Relaxed surfaces of B5Hf2LiMg (P-3m1)

Miller indices refer to the conventional cell with roughly a = 3.1 Å, c = 24.9 Å. A slab's termination, or an adsorbate's site, needn't be the most stable one. Unless it was free, the lattice is the bulk crystal's, which may come from another functional.

A (0001) slab (10 B, 4 Hf, 2 Li and 2 Mg atoms), relaxed in r2SCAN with the first 12 atoms held:
18
Lattice="3.1244 0 0 -1.5622 2.7058 0 0 0 37.2488" pbc="T T F"
B 1.562 0.902 12.415
B 0 1.804 12.416
Hf 0 0 14.153
B 1.562 0.902 15.901
B 0 1.804 15.901
Hf 0 0 17.649
B 1.562 0.902 19.387
B 0 1.804 19.387
Hf 0 0 21.124
B 1.562 0.902 22.839
B 0 1.804 22.842
Li 0 0 24.303
Li 0 0 7.592
B 1.562 0.902 8.952
B 0 1.804 8.952
Hf 0 0 10.67
Mg 0 1.804 27.105
Mg 1.562 0.902 29.794

A (01-14) slab (50 B, 20 Hf, 10 Li and 10 Mg atoms), relaxed in r2SCAN:
90
Lattice="3.1244 0 0 0 27.3039 0 0 0 30.2013" pbc="T T F"
B 1.562 17.144 7.811
B 0 17.392 8.168
Hf 1.562 19.504 8.364
B 0 21.271 8.607
B 1.562 21.712 9.276
Hf 0 23.666 9.501
B 1.562 25.473 9.731
Li 1.562 16.34 9.873
B 0 18.207 9.86
Mg 0 13.337 10.02
Mg 1.562 10.64 10.376
B 0 25.939 10.396
Hf 1.562 0.582 10.661
Li 0 7.77 10.726
B 1.562 18.549 10.669
B 0 2.4 10.919
Hf 0 20.461 10.887
B 1.562 22.422 10.991
B 1.562 2.844 11.598
Hf 0 4.793 11.842
B 0 22.766 11.82
Hf 1.562 24.694 12.035
B 1.562 6.647 12.096
Li 0 17.517 12.098
B 0 26.641 12.147
Mg 1.562 14.513 12.417
B 1.562 19.222 12.35
B 0 7.029 12.874
Mg 0 11.738 12.867
B 1.562 26.996 12.977
Li 1.562 8.756 13.139
Hf 0 1.609 13.205
B 0 19.56 13.184
B 1.562 3.545 13.329
Hf 1.562 21.509 13.342
B 0 23.442 13.513
B 0 3.906 14.152
B 1.562 23.791 14.346
Hf 1.562 5.838 14.372
B 0 7.76 14.537
Hf 0 25.731 14.512
Li 1.562 18.55 14.597
B 1.562 0.358 14.687
B 0 20.265 14.837
Mg 0 15.577 14.88
Mg 1.562 12.8 15.321
B 1.562 8.111 15.364
B 0 0.714 15.514
Li 0 9.827 15.605
Hf 1.562 2.646 15.69
B 1.562 20.617 15.664
Hf 0 22.539 15.829
B 0 4.586 15.856
B 1.562 24.47 16.049
B 1.562 4.935 16.688
Hf 0 6.868 16.859
B 0 24.831 16.872
B 1.562 8.816 17.017
Hf 1.562 26.767 16.997
Li 0 19.621 17.063
B 0 1.38 17.224
Mg 1.562 16.638 17.335
B 1.562 21.347 17.327
Mg 0 13.863 17.785
B 0 9.154 17.851
B 1.562 1.735 18.055
Li 1.562 10.859 18.103
B 0 21.73 18.105
Hf 0 3.683 18.166
B 1.562 5.611 18.381
Hf 1.562 23.584 18.36
B 0 25.533 18.603
B 0 5.954 19.211
Hf 1.562 7.916 19.314
B 1.562 25.976 19.282
Hf 0 0.491 19.54
B 0 9.828 19.532
Li 1.562 20.607 19.476
B 1.562 2.438 19.805
Mg 0 17.737 19.825
Mg 1.562 15.04 20.181
B 1.562 10.169 20.341
Li 0 12.037 20.329
B 0 2.904 20.47
Hf 1.562 4.71 20.7
B 0 6.665 20.925
B 1.562 7.105 21.595
Hf 0 8.872 21.837
B 1.562 10.985 22.034
B 0 11.233 22.391

A (10-14) slab (50 B, 20 Hf, 10 Li and 10 Mg atoms), relaxed in r2SCAN:
90
Lattice="3.1244 0 0 0 27.3039 0 0 0 28.2484" pbc="T T F"
Hf 0 4.882 7.828
B 1.562 3.103 7.966
Mg 0 10.943 8.544
B 0 2.637 8.62
B 1.562 18.181 8.594
Hf 1.562 0.681 8.733
B 0 26.181 8.89
Li 0 7.736 9.042
B 0 18.078 9.018
B 1.562 5.979 9.302
Li 1.562 16.183 9.472
B 1.562 25.689 9.537
Hf 0 23.732 9.694
B 1.562 21.926 9.862
Mg 1.562 13.113 10.021
B 0 5.673 10.106
B 0 1.834 10.293
Hf 1.562 3.785 10.283
B 0 21.447 10.52
Hf 1.562 19.496 10.619
B 0 17.46 10.765
Mg 1.562 9.766 10.881
B 1.562 1.458 11.11
B 1.562 24.9 11.242
Hf 0 26.84 11.235
Li 1.562 6.641 11.539
B 1.562 17.118 11.571
B 0 4.963 11.797
Li 0 15.375 11.803
B 0 24.5 12.051
B 0 20.644 12.198
Hf 1.562 22.581 12.182
Mg 0 12.008 12.424
B 1.562 4.593 12.613
Hf 0 2.64 12.695
B 1.562 0.712 12.774
B 1.562 20.236 12.995
Hf 0 18.292 13.096
B 1.562 16.369 13.206
Mg 0 8.767 13.353
B 0 0.326 13.59
B 0 23.751 13.722
Hf 1.562 25.69 13.653
Li 0 5.536 14.046
B 0 15.978 14.018
B 1.562 3.818 14.231
Li 1.562 14.26 14.203
B 1.562 23.349 14.527
Hf 0 21.41 14.595
B 1.562 19.47 14.658
Mg 1.562 11.028 14.895
B 0 3.427 15.042
Hf 1.562 1.504 15.152
B 0 26.864 15.253
B 0 19.084 15.474
B 0 15.203 15.635
Hf 1.562 17.156 15.553
Mg 1.562 7.788 15.825
Hf 0 24.519 16.067
B 1.562 26.456 16.051
B 1.562 22.6 16.197
Li 1.562 4.421 16.446
B 1.562 14.833 16.451
B 0 2.678 16.677
Li 0 13.155 16.71
Hf 1.562 20.26 17.014
B 0 22.199 17.006
B 0 18.338 17.138
Mg 0 10.03 17.367
B 1.562 2.336 17.483
Hf 0 0.3 17.63
B 1.562 25.653 17.729
Hf 0 16.011 17.966
B 1.562 17.961 17.956
B 1.562 14.122 18.142
Mg 0 6.683 18.227
B 0 25.174 18.387
Hf 1.562 23.368 18.554
B 0 21.411 18.711
Li 0 3.612 18.777
B 0 13.817 18.946
B 1.562 1.718 19.231
Li 1.562 12.06 19.206
B 1.562 20.919 19.358
Hf 0 19.115 19.515
B 1.562 17.159 19.628
B 0 1.615 19.655
Mg 1.562 8.853 19.704
B 0 16.693 20.282
Hf 1.562 14.914 20.421

A (10-10) slab (40 B, 16 Hf, 8 Li and 8 Mg atoms), relaxed in r2SCAN:
72
Lattice="3.1244 0 0 0 25.0671 0 0 0 25.8232" pbc="T T F"
Hf 0 19.886 7.507
Hf 0 1.777 7.557
Li 0 8.84 8.11
B 1.562 0.214 8.416
B 1.562 18.386 8.403
B 1.562 21.462 8.394
B 1.562 3.329 8.459
Mg 1.562 11.441 8.651
B 1.562 7.296 8.903
B 0 0.055 9.222
Mg 0 14.029 9.205
B 0 18.253 9.23
B 0 21.615 9.181
B 0 3.467 9.257
B 0 7.039 9.356
Li 1.562 16.755 10.111
Hf 1.562 23.361 10.087
Hf 1.562 5.205 10.182
Hf 1.562 19.893 10.232
Hf 1.562 1.746 10.278
Li 1.562 8.708 10.624
B 0 0.002 11.09
B 0 3.48 11.122
B 0 18.174 11.068
B 0 21.633 11.067
B 0 6.948 11.2
Mg 0 11.402 11.354
Mg 1.562 14.07 11.846
B 1.562 3.481 12.017
B 1.562 18.164 11.959
B 1.562 21.627 11.957
B 1.562 25.058 11.985
B 1.562 6.912 12.061
Li 0 16.693 12.803
Hf 0 5.183 12.92
Hf 0 19.884 12.903
Hf 0 23.339 12.868
Hf 0 1.728 12.955
Li 0 8.374 13.02
B 1.562 0.009 13.839
B 1.562 18.155 13.762
B 1.562 21.586 13.807
B 1.562 3.44 13.866
B 1.562 6.903 13.864
Mg 1.562 10.997 13.977
Mg 0 13.665 14.47
B 0 18.119 14.623
B 0 -0.002 14.733
B 0 21.587 14.701
B 0 3.434 14.756
B 0 6.893 14.755
Li 1.562 16.359 15.199
Hf 1.562 23.321 15.545
Hf 1.562 5.174 15.592
Hf 1.562 19.862 15.641
Hf 1.562 1.706 15.737
Li 1.562 8.312 15.712
B 0 18.028 16.467
B 0 3.453 16.643
B 0 6.814 16.593
Mg 0 11.039 16.618
B 0 21.6 16.566
B 0 25.012 16.601
B 1.562 17.771 16.92
Mg 1.562 13.626 17.172
B 1.562 3.605 17.43
B 1.562 6.681 17.42
B 1.562 21.739 17.364
B 1.562 24.853 17.407
Li 0 16.227 17.714
Hf 0 5.182 18.317
Hf 0 23.29 18.266

A (10-10) slab (60 B, 24 Hf, 12 Li and 12 Mg atoms), relaxed in r2SCAN:
108
Lattice="3.1244 0 0 0 25.0671 0 0 0 31.2348" pbc="T T F"
Hf 0 19.853 7.541
Hf 0 1.771 7.551
Li 0 8.875 8.109
B 1.562 0.197 8.411
B 1.562 3.328 8.44
B 1.562 18.347 8.445
B 1.562 21.429 8.416
Mg 1.562 11.498 8.554
B 1.562 7.297 8.876
B 0 0.051 9.22
B 0 3.47 9.247
B 0 21.585 9.208
B 0 7.052 9.328
Mg 0 14.049 9.295
B 0 18.222 9.274
Hf 1.562 23.35 10.083
Hf 1.562 5.217 10.156
Li 1.562 16.731 10.182
Hf 1.562 1.753 10.265
Hf 1.562 19.867 10.265
Li 1.562 8.696 10.593
B 0 3.496 11.101
B 0 18.153 11.117
B 0 21.631 11.075
B 0 25.064 11.078
B 0 6.96 11.178
Mg 0 11.358 11.245
B 1.562 3.501 11.996
B 1.562 6.924 12.042
Mg 1.562 13.989 11.959
B 1.562 18.142 12.009
B 1.562 21.631 11.971
B 1.562 25.054 11.975
Hf 0 1.744 12.921
Hf 0 5.205 12.919
Li 0 16.691 12.902
Hf 0 19.88 12.919
Hf 0 23.34 12.884
Li 0 8.399 13.001
B 1.562 3.478 13.822
B 1.562 6.912 13.84
B 1.562 18.156 13.807
B 1.562 21.616 13.797
B 1.562 25.062 13.807
Mg 1.562 11.192 13.907
B 0 0.001 14.709
B 0 3.473 14.721
B 0 6.909 14.738
Mg 0 13.881 14.653
B 0 18.152 14.704
B 0 21.611 14.701
Hf 1.562 1.736 15.618
Hf 1.562 5.195 15.638
Li 1.562 8.386 15.647
Li 1.562 16.681 15.588
Hf 1.562 19.872 15.597
Hf 1.562 23.331 15.617
B 0 -0.001 16.526
B 0 3.456 16.534
B 0 6.915 16.531
B 0 18.158 16.497
B 0 21.594 16.514
Mg 0 11.187 16.582
Mg 1.562 13.876 17.327
B 1.562 0.005 17.428
B 1.562 3.451 17.438
B 1.562 6.911 17.428
B 1.562 18.155 17.395
B 1.562 21.589 17.413
Li 0 16.668 18.234
Hf 0 5.187 18.316
Li 0 8.376 18.332
Hf 0 19.862 18.316
Hf 0 23.323 18.314
Hf 0 1.727 18.351
B 1.562 6.925 19.225
B 1.562 18.144 19.193
B 1.562 21.566 19.239
B 1.562 0.013 19.259
B 1.562 3.437 19.264
Mg 1.562 11.078 19.276
Mg 0 13.709 19.99
B 0 6.915 20.118
B 0 18.107 20.057
B 0 21.571 20.133
B 0 0.003 20.157
B 0 3.436 20.16
Li 1.562 16.371 20.642
Hf 1.562 5.2 20.97
Hf 1.562 23.315 20.969
Li 1.562 8.336 21.053
Hf 1.562 19.85 21.078
Hf 1.562 1.717 21.152
Mg 0 11.018 21.94
B 0 18.015 21.907
B 0 3.482 22.027
B 0 6.846 21.961
B 0 21.597 21.988
B 0 25.016 22.015
B 1.562 17.77 22.359
Mg 1.562 13.569 22.681
B 1.562 3.638 22.819
B 1.562 6.721 22.79
B 1.562 21.739 22.795
B 1.562 24.87 22.823
Li 0 16.192 23.126
Hf 0 5.215 23.694
Hf 0 23.296 23.683

A (01-13) slab (40 B, 16 Hf, 8 Li and 8 Mg atoms), relaxed in r2SCAN with the first 32 atoms held:
72
Lattice="3.1244 0 0 -1.5622 26.3487 0 0 0 27.0288" pbc="T T F"
B 0 26.071 11.369
B 1.562 22.477 11.585
Hf 0 1.663 11.689
B 0 7.156 11.806
B 1.562 3.594 12.011
Li 1.562 8.826 12.213
Mg 0 11.785 12.203
Li 0 17.522 12.241
Mg 1.562 14.563 12.252
B 0 22.754 12.443
B 1.562 19.193 12.648
Hf 1.562 24.686 12.766
B 0 3.872 12.87
B 1.562 0.278 13.085
Hf 1.562 5.802 13.192
B 0 7.714 13.521
B 0 19.468 13.507
Hf 1.562 21.38 13.836
B 0 0.556 13.943
B 0 23.31 14.159
Hf 1.562 2.497 14.263
B 1.562 7.989 14.38
B 0 4.428 14.586
Li 0 9.66 14.787
Mg 1.562 12.619 14.777
Mg 0 15.397 14.826
Li 1.562 18.356 14.816
B 1.562 23.588 15.017
B 0 20.027 15.223
Hf 0 25.519 15.34
B 1.562 4.706 15.444
B 0 1.111 15.66
B 1.562 17.496 7.94
B 0 25.102 8.197
B 0 17.717 8.32
Hf 1.562 19.805 8.711
B 1.562 25.268 8.676
Hf 1.562 0.933 9.116
B 0 21.542 9.098
B 0 2.705 9.517
Mg 1.562 10.98 9.617
Li 0 8.054 9.73
Mg 0 13.71 9.663
B 1.562 21.889 9.835
Li 1.562 16.565 9.937
B 0 18.392 10.08
Hf 0 23.819 10.15
B 1.562 3.067 10.227
B 1.562 25.812 10.488
Hf 0 4.98 10.629
B 1.562 18.662 10.921
B 1.562 6.82 11.005
Hf 0 20.548 11.298
Hf 0 6.618 15.74
B 1.562 20.365 16.024
B 1.562 8.502 16.117
Hf 0 22.22 16.402
B 1.562 1.386 16.525
Hf 0 3.342 16.807
B 1.562 24.143 16.828
B 0 8.768 16.959
Li 1.562 10.604 17.108
B 1.562 5.231 17.221
Li 0 19.134 17.298
Mg 0 13.478 17.368
Mg 1.562 16.21 17.413
B 0 24.529 17.533
Hf 1.562 26.302 17.846
B 0 5.59 17.94
Hf 1.562 7.344 18.329
B 0 9.431 18.716
B 1.562 9.648 19.095

A (01-12) slab (40 B, 16 Hf, 8 Li and 8 Mg atoms), relaxed in r2SCAN:
72
Lattice="3.1244 0 0 0 25.6446 0 0 0 26.1781" pbc="T T F"
B 1.562 18.046 7.652
B 0 18.21 8.055
Hf 1.562 23.591 8.149
B 0 3.335 8.299
Hf 1.562 20.179 8.728
B 0 25.271 8.715
B 1.562 3.408 8.785
Li 0 8.451 9.087
Mg 1.562 11.222 9.154
Mg 0 13.887 9.194
B 0 22.04 9.26
Hf 0 5.357 9.52
Li 1.562 16.812 9.497
B 1.562 25.528 9.483
B 0 18.615 9.894
Hf 0 1.753 10.042
B 1.562 22.178 10.148
B 1.562 7.073 10.179
B 1.562 3.692 10.634
B 1.562 18.781 10.75
Hf 0 23.998 10.794
B 0 7.258 11.022
B 1.562 0.229 11.313
Hf 0 20.643 11.331
B 0 3.857 11.513
Li 1.562 8.869 11.663
Mg 0 11.767 11.798
Mg 1.562 14.536 11.762
Li 0 17.464 11.923
B 1.562 22.482 11.967
B 0 0.413 12.185
Hf 1.562 5.701 12.179
B 1.562 19.092 12.508
Hf 1.562 2.291 12.731
B 0 7.554 12.786
B 0 22.638 12.859
B 0 4.148 13.319
B 0 19.232 13.393
Hf 1.562 24.496 13.448
B 1.562 7.695 13.671
B 0 0.729 13.993
Hf 1.562 21.086 13.999
B 1.562 4.304 14.211
Li 0 9.322 14.255
Mg 1.562 12.25 14.416
Mg 0 15.02 14.38
Li 1.562 17.918 14.515
B 0 22.93 14.665
Hf 0 6.144 14.847
B 1.562 0.913 14.865
B 0 19.529 15.156
Hf 0 2.789 15.384
B 1.562 8.006 15.428
B 1.562 23.095 15.544
B 1.562 4.608 16.03
B 1.562 19.714 15.999
Hf 0 25.034 16.136
B 0 8.171 16.284
B 1.562 1.259 16.695
Li 1.562 9.975 16.681
Hf 0 21.429 16.658
B 0 4.746 16.918
Mg 0 12.9 16.984
Mg 1.562 15.564 17.024
Li 0 18.336 17.091
Hf 1.562 6.607 17.45
B 1.562 23.378 17.393
B 0 1.515 17.463
B 0 23.452 17.879
Hf 1.562 3.196 18.029
B 0 8.577 18.123
B 1.562 8.741 18.526

A (01-13) slab (40 B, 16 Hf, 8 Li and 8 Mg atoms), relaxed in r2SCAN with the first 32 atoms held:
72
Lattice="3.1244 0 0 -1.5622 26.3487 0 0 0 27.0288" pbc="T T F"
B 0 26.071 11.369
B 1.562 22.477 11.585
Hf 0 1.663 11.689
B 0 7.156 11.806
B 1.562 3.594 12.011
Li 1.562 8.826 12.213
Mg 0 11.785 12.203
Li 0 17.522 12.241
Mg 1.562 14.563 12.252
B 0 22.754 12.443
B 1.562 19.193 12.648
Hf 1.562 24.686 12.766
B 0 3.872 12.87
B 1.562 0.278 13.085
Hf 1.562 5.802 13.192
B 0 7.714 13.521
B 0 19.468 13.507
Hf 1.562 21.38 13.836
B 0 0.556 13.943
B 0 23.31 14.159
Hf 1.562 2.497 14.263
B 1.562 7.989 14.38
B 0 4.428 14.586
Li 0 9.66 14.787
Mg 1.562 12.619 14.777
Mg 0 15.397 14.826
Li 1.562 18.356 14.816
B 1.562 23.588 15.017
B 0 20.027 15.223
Hf 0 25.519 15.34
B 1.562 4.706 15.444
B 0 1.111 15.66
Hf 1.562 23.113 7.674
B 1.562 17.519 7.934
B 0 24.862 8.006
B 0 17.74 8.315
Hf 1.562 19.771 8.727
B 1.562 25.246 8.706
B 0 21.688 8.975
Hf 1.562 0.824 9.118
B 0 2.634 9.495
Mg 1.562 10.966 9.606
Li 0 8.033 9.723
Mg 0 13.694 9.661
B 1.562 21.953 9.837
Li 1.562 16.575 9.923
B 0 18.385 10.093
B 1.562 3.033 10.201
Hf 0 23.849 10.223
B 1.562 25.804 10.497
Hf 0 4.966 10.625
B 1.562 18.664 10.927
B 1.562 6.814 11.005
Hf 0 20.578 11.236
Hf 0 6.621 15.737
B 1.562 20.323 16.024
B 1.562 8.499 16.119
B 1.562 1.484 16.432
Hf 0 22.118 16.398
Hf 0 3.276 16.818
B 1.562 24.124 16.833
B 0 8.765 16.961
Li 1.562 10.598 17.107
B 1.562 5.23 17.219
Li 0 19.075 17.28
B 0 24.284 17.313
Mg 0 13.453 17.368
Mg 1.562 16.176 17.413
B 0 5.603 17.93
Hf 1.562 7.337 18.333
B 0 9.424 18.722
B 1.562 9.64 19.101

A (10-13) slab (40 B, 16 Hf, 8 Li and 8 Mg atoms), relaxed in r2SCAN with the first 32 atoms held:
72
Lattice="3.1244 0 0 1.5622 26.3487 0 0 0 27.2271" pbc="T T F"
B 3.124 5.491 11.461
Hf 1.562 26.345 11.578
B 1.562 20.809 11.682
Mg 3.124 12.618 11.873
B 3.124 24.404 11.897
Hf 3.124 18.879 12.005
B 1.562 5.211 12.319
B 1.562 16.97 12.334
Hf 3.124 3.302 12.648
Mg 3.124 9.562 12.78
B 1.562 24.126 12.755
B 1.562 1.371 12.971
Hf 3.124 22.185 13.075
B 3.124 16.689 13.191
B 1.562 20.254 13.398
Li 3.124 6.325 13.628
Li 1.562 15.022 13.6
B 3.124 1.093 13.829
B 1.562 4.658 14.036
Hf 3.124 25.511 14.152
B 3.124 19.976 14.256
Mg 1.562 11.785 14.447
B 1.562 23.57 14.472
Hf 1.562 18.046 14.579
B 3.124 4.377 14.893
B 3.124 16.137 14.909
Hf 1.562 2.468 15.223
B 3.124 23.292 15.33
Mg 1.562 8.729 15.354
B 3.124 0.538 15.546
Hf 1.562 21.351 15.649
B 1.562 15.856 15.766
Hf 3.124 4.909 7.551
B 1.562 3.146 7.89
Mg 3.124 11.422 7.893
Li 3.124 7.946 8.469
B 3.124 2.756 8.6
B 1.562 6.18 8.873
Hf 1.562 0.805 8.984
Mg 1.562 13.605 9.358
B 1.562 25.361 9.366
B 3.124 5.98 9.716
Hf 1.562 4.106 10.111
B 3.124 17.37 10.093
B 3.124 24.952 10.068
Mg 1.562 10.277 10.237
B 3.124 2.175 10.367
B 1.562 17.335 10.533
Hf 1.562 23.004 10.517
B 3.124 21.214 10.913
Li 1.562 7.144 11.016
B 1.562 1.894 11.224
Li 3.124 15.531 11.254
Li 1.562 5.811 16.027
B 3.124 19.454 16.002
Li 3.124 14.195 16.2
B 1.562 0.134 16.314
B 3.124 3.992 16.696
Hf 1.562 24.692 16.711
B 1.562 19.171 16.86
Mg 3.124 10.967 17.032
B 1.562 3.936 17.135
Hf 3.124 17.237 17.114
B 3.124 22.744 17.159
B 1.562 15.369 17.504
B 1.562 22.334 17.86
Hf 3.124 20.542 18.244
B 3.124 15.154 18.346
B 1.562 18.588 18.624
Li 1.562 13.409 18.683
B 3.124 18.199 19.334
Hf 1.562 16.435 19.669

A (01-13) slab (40 B, 16 Hf, 8 Li and 8 Mg atoms), relaxed in r2SCAN:
72
Lattice="3.1244 0 0 -1.5622 26.3487 0 0 0 25.2829" pbc="T T F"
B 1.562 7.212 7.763
Hf 0 20.512 7.995
B 0 26.078 8.021
Hf 0 1.491 8.188
B 0 7.262 8.189
B 1.562 22.249 8.3
B 1.562 3.33 8.593
Mg 1.562 14.719 8.711
Mg 0 12.065 8.79
Li 1.562 9.137 8.856
Li 0 17.549 8.944
B 0 22.672 8.993
Hf 1.562 24.652 9.231
B 0 3.723 9.277
B 1.562 19.286 9.356
Hf 1.562 5.656 9.629
B 1.562 0.229 9.676
B 0 7.673 9.988
B 0 19.511 10.187
B 0 0.52 10.506
Hf 1.562 21.396 10.541
B 0 23.323 10.747
Hf 1.562 2.429 10.824
B 1.562 7.914 10.823
B 0 4.34 11.071
Li 0 9.645 11.238
Mg 0 15.431 11.294
Mg 1.562 12.656 11.399
Li 1.562 18.382 11.513
B 1.562 23.615 11.599
B 1.562 4.655 11.91
B 0 20.069 11.918
Hf 0 25.515 11.909
B 0 1.095 12.223
Hf 0 6.572 12.201
B 1.562 8.5 12.52
B 1.562 20.35 12.763
B 1.562 1.405 13.06
Hf 0 22.278 13.082
Hf 0 3.334 13.374
B 0 8.781 13.364
B 1.562 24.194 13.373
B 1.562 5.234 13.683
Li 1.562 10.467 13.77
Mg 1.562 16.194 13.884
Mg 0 13.418 13.989
Li 0 19.205 14.045
B 0 24.509 14.212
Hf 0 0.072 14.459
B 0 5.527 14.536
B 1.562 20.935 14.46
Hf 1.562 7.454 14.742
B 1.562 1.98 14.777
B 0 9.339 15.096
B 0 21.177 15.294
B 0 2.272 15.607
Hf 1.562 23.194 15.654
B 1.562 9.564 15.927
B 0 25.126 16.005
Hf 1.562 4.197 16.052
B 0 6.177 16.29
Li 0 11.3 16.339
Li 1.562 19.713 16.427
Mg 0 16.784 16.493
Mg 1.562 14.131 16.571
B 1.562 25.519 16.69
B 1.562 6.601 16.983
Hf 1.562 1.01 17.095
B 0 21.587 17.094
B 0 2.771 17.262
Hf 0 8.338 17.288
B 1.562 21.638 17.52

A (01-11) slab (40 B, 16 Hf, 8 Li and 8 Mg atoms), relaxed in r2SCAN:
72
Lattice="3.1244 0 0 -1.5622 25.2128 0 0 0 25.457" pbc="T T F"
Hf 1.562 23.412 7.645
Mg 0 14.313 7.792
B 1.562 7.456 7.886
B 1.562 3.563 8.092
Hf 1.562 20.042 8.055
B 0 7.412 8.318
Li 1.562 16.967 8.302
B 0 25.056 8.31
B 0 3.623 8.571
B 0 21.828 8.712
B 0 0.072 9.087
B 0 18.568 9.078
Hf 1.562 5.559 9.378
Li 1.562 9.043 9.412
B 1.562 21.926 9.596
Mg 0 11.819 9.708
Hf 1.562 1.893 9.75
B 1.562 18.583 9.943
B 0 7.395 10.179
Hf 0 23.704 10.333
B 0 3.825 10.424
Mg 1.562 14.444 10.424
Hf 0 20.351 10.71
B 0 0.325 10.939
B 1.562 7.433 11.048
Li 0 17.189 10.975
B 1.562 3.941 11.306
B 1.562 22.131 11.437
B 1.562 18.73 11.744
B 1.562 0.465 11.818
Li 0 8.989 11.852
Hf 0 5.765 12.054
B 0 22.236 12.337
Hf 0 2.315 12.443
Mg 1.562 11.831 12.372
B 0 18.802 12.636
B 1.562 7.572 12.821
Hf 1.562 24.059 13.014
B 1.562 4.138 13.12
Mg 0 14.543 13.085
Hf 1.562 20.61 13.403
B 1.562 0.696 13.639
Li 1.562 17.385 13.605
B 0 7.645 13.713
B 0 4.243 14.02
B 0 22.433 14.151
B 0 18.941 14.409
B 0 0.836 14.518
Li 1.562 9.185 14.482
Hf 1.562 6.023 14.747
Mg 0 11.93 15.033
B 1.562 22.549 15.033
Hf 1.562 2.67 15.124
B 1.562 18.979 15.278
B 0 7.791 15.514
Mg 1.562 14.555 15.749
Hf 0 24.482 15.707
B 0 4.448 15.861
Li 0 17.332 16.045
Hf 0 20.815 16.079
B 0 1.09 16.37
B 1.562 7.806 16.379
B 1.562 4.547 16.745
B 1.562 22.751 16.886
B 1.562 1.318 17.147
B 1.562 18.962 17.139
Li 0 9.407 17.155
Hf 0 6.333 17.402
B 0 22.812 17.365
B 0 18.918 17.571
Mg 1.562 12.062 17.665
Hf 0 2.962 17.811

A (10-13) slab (40 B, 16 Hf, 8 Li and 8 Mg atoms), relaxed in r2SCAN:
72
Lattice="3.1244 0 0 1.5622 26.3487 0 0 0 25.2809" pbc="T T F"
B 1.562 16.982 7.412
B 3.124 16.898 7.84
B 1.562 24.382 8.112
Hf 3.124 22.618 8.175
Hf 3.124 3.559 8.408
Li 1.562 15.029 8.391
B 1.562 20.764 8.477
B 1.562 1.816 8.619
Mg 3.124 9.428 8.667
Mg 1.562 12.003 9.051
B 3.124 20.337 9.141
B 3.124 1.358 9.289
Hf 1.562 18.396 9.377
Hf 3.124 25.728 9.405
Li 3.124 6.42 9.455
B 3.124 16.378 9.614
B 1.562 23.788 9.737
B 1.562 4.714 9.838
B 1.562 16.079 10.432
B 3.124 23.449 10.548
B 3.124 4.435 10.653
Li 3.125 14.342 10.74
Hf 1.562 21.534 10.757
Hf 1.562 2.546 10.905
B 3.124 19.619 10.894
B 3.124 0.613 10.999
Mg 1.562 8.469 11.137
Mg 3.124 11.118 11.583
B 1.562 19.255 11.713
B 1.562 0.273 11.833
Hf 3.125 17.329 11.889
Li 1.562 5.468 12.045
Hf 1.562 24.711 12.029
B 1.562 15.396 12.096
B 3.124 22.776 12.231
B 3.124 3.786 12.359
B 3.125 15.06 12.922
B 1.562 22.419 13.05
B 1.562 3.45 13.185
Li 1.562 13.378 13.236
Hf 3.124 20.484 13.252
Hf 3.124 1.518 13.391
B 1.562 18.573 13.448
B 3.124 25.94 13.568
Mg 3.124 7.728 13.698
Mg 1.563 10.378 14.144
B 3.125 18.233 14.282
Hf 1.562 16.3 14.376
B 1.562 25.576 14.387
Li 3.124 4.505 14.541
Hf 3.124 23.661 14.524
B 3.125 14.412 14.628
B 1.562 21.746 14.733
B 1.562 2.767 14.848
B 1.562 14.132 15.443
B 3.124 21.407 15.544
B 3.124 2.469 15.667
Li 3.125 12.427 15.826
Hf 1.562 0.45 15.904
Hf 1.562 19.467 15.876
B 3.125 17.489 15.992
B 1.562 24.858 16.14
Mg 1.562 6.844 16.23
Mg 3.125 9.418 16.614
B 1.562 17.031 16.662
B 3.124 24.431 16.804
Li 1.562 3.817 16.89
Hf 3.125 15.287 16.873
Hf 1.562 22.577 17.106
B 3.124 20.813 17.169
B 3.124 1.948 17.441
B 1.562 1.864 17.869
